Relaxed surfaces of Y4ZrN5 (I4/m)

Miller indices refer to the conventional cell with roughly a = 7.7 Å, c = 4.9 Å. A slab's termination, or an adsorbate's site, needn't be the most stable one. Unless it was free, the lattice is the bulk crystal's, which may come from another functional.

A (001) slab with O added as an adsorbate (15 N, 1 O, 12 Y and 3 Zr atoms), relaxed in r2SCAN with the first 20 atoms held:
31
Lattice="7.6168 0 0 0 7.6168 0 0 0 20.1243" pbc="T T F"
Y 5.325 0.807 6.433
N 3.087 1.636 6.438
Y 0.807 2.292 6.433
N 5.981 3.087 6.438
N 1.636 4.53 6.438
Y 6.809 5.325 6.433
N 4.53 5.981 6.438
Y 2.292 6.809 6.433
N 0 0 6.56
Zr 3.808 3.808 6.626
Zr 0 0 8.812
N 5.412 0.745 8.812
Y 3.04 1.494 8.812
N 0.745 2.205 8.812
Y 6.123 3.04 8.812
N 3.808 3.808 8.812
Y 1.494 4.577 8.812
N 6.872 5.412 8.812
Y 4.577 6.123 8.812
N 2.205 6.872 8.812
N 7.548 0.136 10.9
Zr 3.805 3.82 11.034
N 1.779 4.389 11.005
N 6.026 3.052 11.146
Y 5.326 0.81 11.219
N 3.116 1.661 11.154
Y 0.813 2.266 11.203
N 4.51 5.932 11.206
Y 6.866 5.367 11.48
Y 2.133 6.692 11.546
O 0.664 6.012 12.881

A (001) slab with O added as an adsorbate (15 N, 1 O, 12 Y and 3 Zr atoms), relaxed in r2SCAN with the first 20 atoms held:
31
Lattice="7.6168 0 0 0 7.6168 0 0 0 20.1243" pbc="T T F"
Y 5.325 0.807 6.433
N 3.087 1.636 6.438
Y 0.807 2.292 6.433
N 5.981 3.087 6.438
N 1.636 4.53 6.438
Y 6.809 5.325 6.433
N 4.53 5.981 6.438
Y 2.292 6.809 6.433
N 0 0 6.56
Zr 3.808 3.808 6.626
Zr 0 0 8.812
N 5.412 0.745 8.812
Y 3.04 1.494 8.812
N 0.745 2.205 8.812
Y 6.123 3.04 8.812
N 3.808 3.808 8.812
Y 1.494 4.577 8.812
N 6.872 5.412 8.812
Y 4.577 6.123 8.812
N 2.205 6.872 8.812
N 0 0 11.005
N 3.055 1.52 11.122
N 6.098 3.055 11.121
N 1.52 4.562 11.122
N 4.562 6.097 11.122
Y 5.317 0.795 11.238
Y 0.795 2.299 11.239
Y 6.822 5.317 11.239
Y 2.299 6.822 11.24
Zr 3.808 3.808 11.499
O 3.81 3.805 13.289

A (001) slab with O added as an adsorbate (15 N, 1 O, 12 Y and 3 Zr atoms), relaxed in r2SCAN with the first 20 atoms held:
31
Lattice="7.6168 0 0 0 7.6168 0 0 0 20.1243" pbc="T T F"
Y 5.325 0.807 6.433
N 3.087 1.636 6.438
Y 0.807 2.292 6.433
N 5.981 3.087 6.438
N 1.636 4.53 6.438
Y 6.809 5.325 6.433
N 4.53 5.981 6.438
Y 2.292 6.809 6.433
N 0 0 6.56
Zr 3.808 3.808 6.626
Zr 0 0 8.812
N 5.412 0.745 8.812
Y 3.04 1.494 8.812
N 0.745 2.205 8.812
Y 6.123 3.04 8.812
N 3.808 3.808 8.812
Y 1.494 4.577 8.812
N 6.872 5.412 8.812
Y 4.577 6.123 8.812
N 2.205 6.872 8.812
N 0.023 0.011 11.038
N 6.224 2.992 11.022
N 4.529 6.245 11.026
Y 5.349 0.797 11.198
N 3.114 1.651 11.167
Y 0.781 2.287 11.203
N 1.683 4.533 11.204
Y 2.271 6.806 11.228
Zr 3.78 3.803 11.352
Y 6.572 5.223 11.502
O 4.817 4.326 12.845

A (001) slab (15 N, 12 Y and 3 Zr atoms), relaxed in r2SCAN with the first 20 atoms held:
30
Lattice="7.6168 0 0 0 7.6168 0 0 0 20.1243" pbc="T T F"
Y 5.325 0.807 6.433
N 3.087 1.636 6.438
Y 0.807 2.292 6.433
N 5.981 3.087 6.438
N 1.636 4.53 6.438
Y 6.809 5.325 6.433
N 4.53 5.981 6.438
Y 2.292 6.809 6.433
N 0 0 6.56
Zr 3.808 3.808 6.626
Zr 0 0 8.812
N 5.412 0.745 8.812
Y 3.04 1.494 8.812
N 0.745 2.205 8.812
Y 6.123 3.04 8.812
N 3.808 3.808 8.812
Y 1.494 4.577 8.812
N 6.872 5.412 8.812
Y 4.577 6.123 8.812
N 2.205 6.872 8.812
Zr 3.809 3.807 10.996
N -0.001 0 11.061
Y 5.325 0.805 11.185
N 3.085 1.635 11.18
Y 0.807 2.291 11.185
N 5.98 3.087 11.181
N 1.636 4.53 11.18
Y 6.81 5.327 11.185
N 4.532 5.985 11.18
Y 2.291 6.81 11.185

A (001) slab with O added as an adsorbate (20 N, 1 O, 16 Y and 4 Zr atoms), relaxed in RPBE with the first 20 atoms held:
41
Lattice="7.6825 0 0 0 7.6825 0 0 0 22.5988" pbc="T T F"
N 5.499 0.728 6.441
Y 3.02 1.523 6.438
N 0.728 2.184 6.441
Y 6.16 3.02 6.438
Y 1.523 4.663 6.438
N 6.955 5.499 6.441
Y 4.663 6.16 6.438
N 2.184 6.955 6.441
N 3.841 3.841 6.547
Zr 0 0 6.631
Zr 3.841 3.841 8.749
N 0 0 8.781
Y 5.368 0.778 8.848
N 3.098 1.621 8.781
Y 0.778 2.315 8.848
N 6.061 3.098 8.781
N 1.621 4.584 8.781
Y 6.905 5.368 8.848
N 4.584 6.061 8.781
Y 2.315 6.905 8.848
N 3.841 3.841 10.986
N 5.465 0.742 11.31
Y 3.079 1.578 11.299
N 0.742 2.217 11.31
Y 6.104 3.079 11.299
Y 1.579 4.603 11.298
N 6.941 5.465 11.31
Y 4.604 6.104 11.299
N 2.217 6.941 11.31
Zr 0 0 11.384
N 0 0 13.512
N 3.089 1.559 13.635
N 6.123 3.089 13.634
N 1.559 4.593 13.635
N 4.594 6.123 13.634
Y 5.351 0.795 13.713
Y 0.796 2.332 13.714
Y 6.887 5.351 13.713
Y 2.332 6.887 13.713
Zr 3.841 3.84 14.107
O 3.841 3.841 15.902

A (001) slab with O added as an adsorbate (20 N, 1 O, 16 Y and 4 Zr atoms), relaxed in RPBE with the first 20 atoms held:
41
Lattice="7.6825 0 0 0 7.6825 0 0 0 22.5988" pbc="T T F"
N 5.499 0.728 6.441
Y 3.02 1.523 6.438
N 0.728 2.184 6.441
Y 6.16 3.02 6.438
Y 1.523 4.663 6.438
N 6.955 5.499 6.441
Y 4.663 6.16 6.438
N 2.184 6.955 6.441
N 3.841 3.841 6.547
Zr 0 0 6.631
Zr 3.841 3.841 8.749
N 0 0 8.781
Y 5.368 0.778 8.848
N 3.098 1.621 8.781
Y 0.778 2.315 8.848
N 6.061 3.098 8.781
N 1.621 4.584 8.781
Y 6.905 5.368 8.848
N 4.584 6.061 8.781
Y 2.315 6.905 8.848
N 6.946 5.48 11.249
N 2.186 6.942 11.221
N 5.42 0.737 11.318
Y 3.049 1.489 11.302
N 0.748 2.223 11.284
Y 6.171 3.087 11.302
N 3.872 3.847 11.311
Y 1.528 4.648 11.275
Y 4.617 6.162 11.349
Zr 0.017 7.636 11.4
N 7.628 0.115 13.428
Zr 3.826 3.843 13.486
N 1.768 4.438 13.501
Y 5.35 0.839 13.721
N 3.14 1.684 13.658
Y 0.828 2.304 13.682
N 6.09 3.074 13.655
N 4.542 5.981 13.731
Y 6.904 5.39 14.035
Y 2.128 6.703 14.136
O 0.637 6.042 15.464

A (001) slab (20 N, 16 Y and 4 Zr atoms), relaxed in RPBE with the first 20 atoms held:
40
Lattice="7.6825 0 0 0 7.6825 0 0 0 22.5988" pbc="T T F"
N 5.499 0.728 6.441
Y 3.02 1.523 6.438
N 0.728 2.184 6.441
Y 6.16 3.02 6.438
Y 1.523 4.663 6.438
N 6.955 5.499 6.441
Y 4.663 6.16 6.438
N 2.184 6.955 6.441
N 3.841 3.841 6.547
Zr 0 0 6.631
Zr 3.841 3.841 8.749
N 0 0 8.781
Y 5.368 0.778 8.848
N 3.098 1.621 8.781
Y 0.778 2.315 8.848
N 6.061 3.098 8.781
N 1.621 4.584 8.781
Y 6.905 5.368 8.848
N 4.584 6.061 8.781
Y 2.315 6.905 8.848
Y 3.063 1.527 11.246
Y 6.156 3.063 11.246
Y 1.527 4.619 11.246
Y 4.619 6.155 11.246
Zr 0 0 11.345
N 5.462 0.744 11.317
N 0.744 2.221 11.317
N 3.841 3.841 11.317
N 6.939 5.462 11.316
N 2.221 6.939 11.316
N 0 0 13.549
Zr 3.841 3.84 13.465
Y 5.364 0.821 13.656
N 3.115 1.658 13.655
Y 0.822 2.319 13.657
N 6.024 3.115 13.655
N 1.658 4.568 13.655
Y 6.861 5.364 13.656
N 4.568 6.024 13.655
Y 2.319 6.861 13.656
